Relaxed structures from a DFT study of the aqueous cleavage of the Ga-O bond of [Ga(OH)3-OSi(OH)3]⁻ (a cluster model of a silicate of Ga) by water; 3 further explicit waters, hydrolysis

They can include metastable forms and fragments. Learned potentials proposed many of the starting structures.

The reactants' complex (1 Ga, 14 H, 11 O and 1 Si atoms, charge -1, singlet), relaxed in B3LYP-D4 in a continuum of water:
27
pbc="F F F"
O -1.767 1.608 1.804
Si -1.413 0.048 1.435
O -0.072 -0.406 2.275
O -2.646 -0.871 2.037
O -1.223 -0.183 -0.143
Ga -0.005 0.198 -1.479
O 1.729 0.11 -0.771
O 1.888 1.639 1.46
O -0.325 -1.168 -2.701
O -0.023 -3.39 -1.132
O -0.131 3.257 0.365
O 1.5 -2.079 0.835
O -0.212 1.947 -2.084
H -1.245 2.285 1.297
H 0.49 -1.096 1.827
H -3.535 -0.711 1.688
H 2.416 0.185 -1.449
H 1.942 1.117 0.618
H 0.28 -1.142 -3.458
H -0.149 -2.621 -1.749
H -0.919 -3.628 -0.85
H -0.186 2.877 -0.548
H 0.663 2.824 0.755
H 0.941 -2.633 0.242
H 1.747 -1.321 0.249
H 1.315 1.077 2.015
H -1.06 2.076 -2.537

The products' complex (1 Ga, 14 H, 11 O and 1 Si atoms, charge -1, singlet), relaxed in B3LYP-D4 in a continuum of water:
27
pbc="F F F"
O -0.456 -2.124 2.079
Si -1.598 -1.019 1.721
O -1.357 0.419 2.458
O -2.981 -1.679 2.312
O -1.725 -0.8 0.099
Ga 2.057 -0.55 -0.387
O 1.939 -1.563 1.177
O 0.48 -0.974 -1.328
O 2 1.254 0.059
O -2.118 1.727 -1.076
O -0.203 1.055 -2.993
O -0.294 2.341 0.956
O 3.581 -0.856 -1.394
H 0.48 -1.926 1.765
H -0.939 1.155 1.923
H -3.763 -1.112 2.379
H 2.558 -1.268 1.861
H 0.545 -1.824 -1.789
H 2.386 1.81 -0.633
H -2.15 0.843 -0.65
H -1.488 1.592 -1.822
H 0.1 0.296 -2.429
H 0.543 1.673 -2.998
H -0.924 2.271 0.202
H 0.557 1.956 0.609
H -0.891 -0.91 -0.455
H 3.661 -1.788 -1.646
